LiAgGa2Te4 (I-4)

This crystal was derived from LiAgGa2Se4 (I-4; itself a constructed crystal) by replacing Se by Te.

Method
The geometry is from r2SCAN (500 eV cutoff) under symmetry constraints. Single-point runs followed with the hybrid HSE06. Values from PBEsol and r2SCAN+SOC follow a separate relaxation.

Computing times, on virtual CPUs of a shared AMD EPYC server
Method | k-points | One run
r2SCAN | 6×6×6 | 87 s on 1 CPU
PBEsol | 6×6×6 | 59 s on 1 CPU
r2SCAN+SOC | 6×6×6 | 2.6 min on 2 CPUs
HSE06 | 3×3×3 | 51 s on 1 CPU
DD-RSH-CAM | 3×3×3 | 81 s on 1 CPU
One run is the wall time to compute the 8-atom cell from scratch, at fixed geometry with those k-points, plus any analysis of its bands, orbitals and charges, which differs between methods. One run of DD-RSH-CAM leaves out the run for its permittivity.

Structure
data_LiAgGa2Te4
_symmetry_space_group_name_H-M 'I-4'
_symmetry_Int_Tables_number 82
_cell_length_a 6.363
_cell_length_b 6.363
_cell_length_c 11.983
_cell_angle_alpha 90
_cell_angle_beta 90
_cell_angle_gamma 90
loop_
_atom_site_label
_atom_site_fract_x
_atom_site_fract_y
_atom_site_fract_z
Li1 0 0 0
Ga1 0 0 0.5
Ga2 0 0.5 0.25
Te1 0.2318 0.2528 0.3767
Ag1 0.5 0 0.25

Li has 4 Te at 2.75 Å; Ga has 4 Te at 2.64 Å; Ag has 4 Te at 2.79 Å.

Properties
Property | r2SCAN | HSE06 | PBEsol | r2SCAN+SOC
Band gap (eV) | 1.48 | 1.90 | 1.04 | 1.26
Formation energy (eV/atom) | −0.544 | n/a | −0.404 | −0.537
Volume per atom (Å³) | 30.32 | n/a | 29.48 | 30.36
Mean static permittivity | 10.4 | n/a | n/a | n/a
Bulk modulus (GPa) | n/a | n/a | 38 | n/a
Harmonic-mean electron mass (m_e) | 0.160 | n/a | 0.117 | 0.152
Harmonic-mean hole mass (m_e) | 0.31 | n/a | 0.25 | 0.25
Mean electronic permittivity | 8.03 | n/a | n/a | n/a

In r2SCAN the gap is direct; the valence edge is mainly Te p; the conduction edge is mainly Ga s, Te p and Te s.

Stability
At 0 K, r2SCAN finds no imaginary vibration at the zone centre.